Relaxed structures from a DFT study of SiCl4 adsorbed on hydroxylated monoclinic HfO2(001), with 7.6 bridging OH per nm²

They can include metastable forms and reference structures, such as a clean host or a free molecule. Learned potentials proposed many of the starting structures, and made any amorphous part.

A slab (Cl4H16Hf32O72Si), relaxed in r2SCAN+rVV10 with the first 36 atoms held:
125
Lattice="10.179 0 0 0 10.3684 0 0 0 32" pbc="T T F"
H 3.292 1.962 5
H 8.381 1.962 5.001
H 3.289 7.146 5
H 8.379 7.145 5
O 3.831 1.323 5.473
O 8.92 1.323 5.473
O 3.829 6.508 5.472
O 8.919 6.507 5.472
H 0.565 0.193 5.641
H 5.654 0.192 5.641
H 0.564 5.377 5.64
H 5.653 5.374 5.643
O 4.339 3.885 5.775
O 9.429 3.885 5.775
O 4.34 9.069 5.774
O 9.429 9.069 5.774
O 1.188 0.791 6.1
O 6.277 0.791 6.099
O 1.187 5.975 6.099
O 6.276 5.973 6.1
Hf 2.993 4.966 6.691
Hf 8.083 4.966 6.691
Hf 2.994 10.15 6.691
Hf 8.083 10.15 6.691
Hf 5.069 2.405 6.925
Hf 10.159 2.406 6.925
Hf 5.069 7.59 6.924
Hf 10.158 7.59 6.924
O 1.733 3.438 7.218
O 6.823 3.437 7.218
O 1.733 8.621 7.218
O 6.823 8.621 7.218
O 3.591 1.225 8.029
O 8.681 1.225 8.029
O 3.591 6.409 8.028
O 8.681 6.409 8.028
O 4.041 3.888 8.311
O 9.121 3.89 8.318
O 4.035 9.069 8.304
O 9.123 9.069 8.302
O 5.905 1.643 8.83
O 0.813 1.653 8.835
O 0.805 6.836 8.845
O 5.91 6.823 8.836
Hf 2.463 2.777 9.2
Hf 7.546 2.779 9.205
Hf 2.464 7.952 9.194
Hf 7.558 7.953 9.203
Hf 4.691 0.218 9.645
Hf 9.791 0.214 9.644
Hf 4.716 5.396 9.661
Hf 9.787 5.402 9.668
O 1.307 4.28 9.925
O 6.377 9.431 9.937
O 1.304 9.45 9.925
O 6.401 4.265 9.968
O 3.127 1.328 10.591
O 8.215 1.329 10.587
O 3.138 6.508 10.595
O 8.202 6.513 10.654
O 8.71 9.016 10.848
O 3.632 3.839 10.87
O 8.714 3.847 10.891
O 3.614 9.019 10.862
O 0.347 0.885 11.521
O 5.454 0.905 11.504
O 0.351 6.069 11.547
O 5.463 6.087 11.55
Hf 2.059 4.938 11.817
Hf 2.046 10.128 11.804
Hf 7.154 10.154 11.775
Hf 7.163 4.95 11.872
Hf 4.3 2.395 12.261
Hf 9.392 2.408 12.266
Hf 4.246 7.562 12.252
Hf 9.362 7.572 12.294
O 0.92 3.434 12.549
O 6.006 3.46 12.594
O 0.833 8.692 12.599
O 5.903 8.729 12.635
O 7.815 1.289 13.15
O 2.729 1.265 13.152
O 2.693 6.456 13.157
O 3.198 3.942 13.432
O 7.742 6.467 13.353
O 3.148 9.117 13.42
O 8.224 9.157 13.362
O 8.328 3.982 13.489
O 5.03 1.704 14.221
O 10.108 1.724 14.233
O 4.969 6.93 14.231
O 10.047 6.968 14.224
Hf 6.673 8.007 14.448
Hf 1.706 2.714 14.492
Hf 6.802 2.703 14.504
Hf 1.654 7.946 14.546
Hf 3.758 0.187 14.775
Hf 8.859 0.183 14.753
Hf 3.705 5.399 14.818
Hf 8.904 5.427 14.951
O 0.524 4.395 15.094
O 5.511 4.276 15.227
O 0.498 9.599 15.342
O 5.594 9.595 15.364
H 6.119 4.909 15.64
O 7.461 1.181 15.691
O 2.42 1.265 15.7
H 1.062 4.95 15.7
O 2.295 6.455 15.663
H 6.241 10.257 15.719
O 8.11 8.842 15.806
H 1.129 10.215 15.771
O 8.007 3.789 15.929
O 2.852 3.828 15.982
O 7.071 6.421 15.997
O 2.948 9 15.959
H 8.666 8.319 16.401
H 3.354 3.214 16.523
H 3.438 8.397 16.527
H 8.022 3.571 16.864
Cl 9.687 6.269 17.217
Cl 4.57 6.451 17.492
Si 6.66 6.459 17.566
Cl 7.096 8.107 18.647
Cl 7.021 4.801 18.695

A slab (Cl4H16Hf32O72Si), relaxed in r2SCAN+rVV10 with the first 36 atoms held:
125
Lattice="10.179 0 0 0 10.3684 0 0 0 32" pbc="T T F"
H 3.292 1.962 5
H 8.381 1.962 5.001
H 3.289 7.146 5
H 8.379 7.145 5
O 3.831 1.323 5.473
O 8.92 1.323 5.473
O 3.829 6.508 5.472
O 8.919 6.507 5.472
H 0.565 0.193 5.641
H 5.654 0.192 5.641
H 0.564 5.377 5.64
H 5.653 5.374 5.643
O 4.339 3.885 5.775
O 9.429 3.885 5.775
O 4.34 9.069 5.774
O 9.429 9.069 5.774
O 1.188 0.791 6.1
O 6.277 0.791 6.099
O 1.187 5.975 6.099
O 6.276 5.973 6.1
Hf 2.993 4.966 6.691
Hf 8.083 4.966 6.691
Hf 2.994 10.15 6.691
Hf 8.083 10.15 6.691
Hf 5.069 2.405 6.925
Hf 10.159 2.406 6.925
Hf 5.069 7.59 6.924
Hf 10.158 7.59 6.924
O 1.733 3.438 7.218
O 6.823 3.437 7.218
O 1.733 8.621 7.218
O 6.823 8.621 7.218
O 3.591 1.225 8.029
O 8.681 1.225 8.029
O 3.591 6.409 8.028
O 8.681 6.409 8.028
O 4.041 3.892 8.307
O 9.123 3.887 8.323
O 4.033 9.068 8.305
O 9.126 9.07 8.303
O 0.817 1.648 8.828
O 0.808 6.831 8.842
O 5.894 6.851 8.849
O 5.894 1.664 8.855
Hf 2.464 2.777 9.195
Hf 7.545 2.786 9.214
Hf 2.463 7.95 9.197
Hf 7.56 7.952 9.2
Hf 4.697 0.206 9.648
Hf 9.791 0.219 9.641
Hf 4.712 5.4 9.654
Hf 9.789 5.4 9.67
O 1.308 4.273 9.933
O 6.432 4.323 9.919
O 1.302 9.447 9.927
O 6.4 9.45 9.924
O 3.134 1.335 10.587
O 8.218 1.332 10.598
O 3.14 6.511 10.6
O 8.208 6.514 10.633
O 3.64 3.841 10.855
O 8.719 3.857 10.916
O 3.615 9.014 10.864
O 8.717 9.02 10.857
O 5.416 0.825 11.537
O 0.363 0.9 11.506
O 0.363 6.081 11.542
O 5.439 6.047 11.58
Hf 2.073 4.947 11.819
Hf 2.049 10.122 11.805
Hf 7.156 10.142 11.791
Hf 7.144 4.943 11.863
Hf 4.302 2.393 12.224
Hf 9.396 2.391 12.269
Hf 4.263 7.575 12.27
Hf 9.368 7.582 12.269
O 6.106 3.3 12.414
O 0.896 3.473 12.568
O 0.848 8.689 12.607
O 5.957 8.682 12.61
O 2.738 1.267 13.142
O 7.807 1.263 13.174
O 2.704 6.464 13.175
O 7.789 6.463 13.262
O 3.206 3.95 13.411
O 3.157 9.132 13.421
O 8.261 9.146 13.41
O 8.33 3.936 13.571
O 5.015 1.747 14.227
O 10.139 1.7 14.186
O 10.074 6.94 14.231
O 4.935 7.047 14.277
Hf 1.728 2.704 14.469
Hf 6.761 2.713 14.452
Hf 6.71 8.01 14.478
Hf 1.676 7.948 14.561
O 5.666 4.495 14.663
Hf 3.744 0.198 14.778
Hf 8.873 0.216 14.785
Hf 3.733 5.43 14.829
Hf 8.932 5.44 14.859
H 6.192 5.186 15.107
O 0.469 4.285 15.217
O 0.504 9.599 15.324
O 5.593 9.64 15.324
O 2.356 1.222 15.683
O 7.627 1.427 15.735
O 2.287 6.456 15.701
H 1.138 10.239 15.725
H 1.038 4.849 15.779
O 7.241 6.378 15.767
H 6.21 10.226 15.797
O 2.972 3.757 15.868
O 8.035 8.956 15.857
O 2.974 8.994 15.962
O 7.663 4.133 16.307
H 3.45 8.386 16.534
H 3.048 3.527 16.796
H 7.968 8.721 16.798
H 8.045 3.449 16.878
Cl 4.941 5.547 17.293
Cl 9.543 6.067 17.32
Si 7.22 5.715 17.357
Cl 7.002 7.591 18.404
Cl 7.334 4.505 19.079

A slab (Cl4H16Hf32O72Si), relaxed in r2SCAN+rVV10 with the first 36 atoms held:
125
Lattice="10.179 0 0 0 10.3684 0 0 0 32" pbc="T T F"
H 3.292 1.962 5
H 8.381 1.962 5.001
H 3.289 7.146 5
H 8.379 7.145 5
O 3.831 1.323 5.473
O 8.92 1.323 5.473
O 3.829 6.508 5.472
O 8.919 6.507 5.472
H 0.565 0.193 5.641
H 5.654 0.192 5.641
H 0.564 5.377 5.64
H 5.653 5.374 5.643
O 4.339 3.885 5.775
O 9.429 3.885 5.775
O 4.34 9.069 5.774
O 9.429 9.069 5.774
O 1.188 0.791 6.1
O 6.277 0.791 6.099
O 1.187 5.975 6.099
O 6.276 5.973 6.1
Hf 2.993 4.966 6.691
Hf 8.083 4.966 6.691
Hf 2.994 10.15 6.691
Hf 8.083 10.15 6.691
Hf 5.069 2.405 6.925
Hf 10.159 2.406 6.925
Hf 5.069 7.59 6.924
Hf 10.158 7.59 6.924
O 1.733 3.438 7.218
O 6.823 3.437 7.218
O 1.733 8.621 7.218
O 6.823 8.621 7.218
O 3.591 1.225 8.029
O 8.681 1.225 8.029
O 3.591 6.409 8.028
O 8.681 6.409 8.028
O 4.035 3.89 8.315
O 9.125 3.886 8.315
O 4.032 9.069 8.304
O 9.126 9.07 8.304
O 0.82 1.637 8.824
O 5.899 1.656 8.841
O 0.821 6.817 8.828
O 5.895 6.839 8.849
Hf 2.462 2.773 9.2
Hf 7.549 2.78 9.208
Hf 2.465 7.95 9.199
Hf 7.556 7.956 9.198
Hf 4.7 0.211 9.644
Hf 9.782 0.222 9.648
Hf 4.712 5.395 9.67
Hf 9.792 5.4 9.655
O 6.409 4.284 9.939
O 1.282 9.426 9.946
O 6.396 9.453 9.924
O 1.296 4.253 9.96
O 3.131 1.325 10.583
O 8.213 1.329 10.598
O 3.12 6.51 10.634
O 8.222 6.509 10.601
O 3.621 3.841 10.875
O 8.725 3.844 10.89
O 3.612 9.017 10.854
O 8.71 9.02 10.859
O 0.369 0.922 11.502
O 5.436 0.874 11.529
O 0.378 6.104 11.521
O 5.436 6.052 11.567
Hf 2.048 4.945 11.832
Hf 2.056 10.15 11.785
Hf 7.144 10.129 11.804
Hf 7.175 4.954 11.854
Hf 4.322 2.407 12.252
Hf 9.376 2.4 12.283
Hf 4.259 7.567 12.274
Hf 9.349 7.565 12.264
O 6.025 3.442 12.554
O 0.89 3.483 12.625
O 5.921 8.67 12.579
O 0.824 8.742 12.663
O 2.734 1.281 13.14
O 7.807 1.278 13.165
O 7.803 6.489 13.177
O 2.633 6.452 13.289
O 3.22 3.962 13.434
O 3.152 9.127 13.393
O 8.231 9.135 13.398
O 8.306 3.973 13.491
O 10.128 1.661 14.221
O 5.009 1.778 14.24
O 10.089 6.925 14.213
O 4.901 6.968 14.241
Hf 1.689 2.707 14.507
Hf 6.811 2.743 14.516
Hf 6.711 7.939 14.508
Hf 1.6 7.997 14.476
Hf 3.784 0.208 14.722
Hf 8.825 0.164 14.785
Hf 3.786 5.356 14.808
Hf 8.821 5.455 14.97
O 5.578 4.415 15.123
O 0.457 4.232 15.282
O 5.603 9.632 15.276
O 0.479 9.588 15.375
H 6.199 5.136 15.479
O 7.175 6.361 15.611
O 2.425 1.238 15.704
O 7.48 1.238 15.709
H 1.121 10.271 15.674
H 6.235 10.264 15.69
O 2.979 8.949 15.83
O 8.043 8.9 15.908
O 2.937 3.811 15.972
O 7.926 3.808 16.011
O 2.276 6.42 15.969
H 0.853 4.598 16.085
H 3.398 3.191 16.541
H 8.53 8.294 16.491
H 8.367 3.244 16.648
H 2.76 9.061 16.762
Cl 9.628 6.387 17.219
Cl 4.63 6.257 17.553
Si 2.557 6.378 17.567
Cl 2.083 8.056 18.628
Cl 1.953 4.801 18.687

A slab (Cl4H16Hf32O72Si), relaxed in r2SCAN+rVV10 with the first 36 atoms held:
125
Lattice="10.179 0 0 0 10.3684 0 0 0 32" pbc="T T F"
H 3.292 1.962 5
H 8.381 1.962 5.001
H 3.289 7.146 5
H 8.379 7.145 5
O 3.831 1.323 5.473
O 8.92 1.323 5.473
O 3.829 6.508 5.472
O 8.919 6.507 5.472
H 0.565 0.193 5.641
H 5.654 0.192 5.641
H 0.564 5.377 5.64
H 5.653 5.374 5.643
O 4.339 3.885 5.775
O 9.429 3.885 5.775
O 4.34 9.069 5.774
O 9.429 9.069 5.774
O 1.188 0.791 6.1
O 6.277 0.791 6.099
O 1.187 5.975 6.099
O 6.276 5.973 6.1
Hf 2.993 4.966 6.691
Hf 8.083 4.966 6.691
Hf 2.994 10.15 6.691
Hf 8.083 10.15 6.691
Hf 5.069 2.405 6.925
Hf 10.159 2.406 6.925
Hf 5.069 7.59 6.924
Hf 10.158 7.59 6.924
O 1.733 3.438 7.218
O 6.823 3.437 7.218
O 1.733 8.621 7.218
O 6.823 8.621 7.218
O 3.591 1.225 8.029
O 8.681 1.225 8.029
O 3.591 6.409 8.028
O 8.681 6.409 8.028
O 4.03 3.883 8.314
O 9.126 3.885 8.306
O 4.031 9.073 8.32
O 9.125 9.067 8.31
O 0.823 1.636 8.823
O 5.905 1.635 8.83
O 0.82 6.825 8.823
O 5.913 6.817 8.82
Hf 2.456 2.779 9.208
Hf 7.554 2.765 9.192
Hf 2.459 7.961 9.207
Hf 7.552 7.952 9.198
Hf 4.702 5.405 9.649
Hf 4.689 0.227 9.666
Hf 9.804 0.21 9.653
Hf 9.792 5.403 9.65
O 6.371 4.236 9.95
O 6.371 9.438 9.936
O 1.297 4.259 9.95
O 1.304 9.432 9.967
O 3.118 1.338 10.637
O 8.232 1.326 10.589
O 3.131 6.515 10.602
O 8.215 6.509 10.603
O 8.703 3.844 10.855
O 3.615 3.85 10.886
O 3.62 9.033 10.901
O 8.704 9.023 10.87
O 0.4 0.917 11.496
O 5.455 0.937 11.533
O 0.378 6.111 11.499
O 5.463 6.103 11.497
Hf 7.128 4.923 11.811
Hf 2.079 4.997 11.823
Hf 7.124 10.097 11.8
Hf 2.072 10.139 11.859
Hf 9.378 2.38 12.226
Hf 4.246 2.412 12.296
Hf 4.292 7.571 12.291
Hf 9.363 7.561 12.268
O 0.85 3.546 12.605
O 0.835 8.717 12.629
O 5.945 8.682 12.61
O 5.89 3.564 12.661
O 7.803 1.218 13.133
O 7.755 6.413 13.177
O 2.684 6.532 13.186
O 2.682 1.316 13.285
O 8.311 3.845 13.422
O 8.252 9.079 13.446
O 3.152 4.021 13.464
O 3.183 9.179 13.49
O 10.125 1.684 14.134
O 4.984 1.753 14.232
O 5.035 6.846 14.212
O 10.068 6.871 14.173
Hf 6.797 2.595 14.422
Hf 1.579 2.837 14.452
Hf 1.62 7.942 14.508
Hf 6.766 7.944 14.546
Hf 8.851 0.191 14.785
Hf 8.725 5.406 14.775
Hf 3.762 0.237 14.935
Hf 3.667 5.486 14.939
O 5.566 9.548 15.189
O 0.302 4.337 15.385
O 0.396 9.494 15.362
O 7.027 4.253 15.556
O 7.729 1.474 15.712
O 2.171 6.403 15.713
O 2.021 1.213 15.79
H 0.922 4.992 15.782
O 7.697 6.693 15.786
H 1.017 10.114 15.8
O 2.93 3.69 15.858
O 2.877 8.958 15.935
O 7.886 9.176 16.039
H 5.991 9.9 15.992
H 6.41 4.735 16.143
H 8.354 8.5 16.539
O 4.883 5.437 16.609
H 2.345 1.391 16.688
H 3.039 3.544 16.804
H 3.099 8.621 16.809
Cl 4.483 1.008 17.264
Si 4.87 5.816 18.149
Cl 4.829 7.846 18.403
Cl 3.215 5.034 19.06
Cl 6.521 5.092 19.075
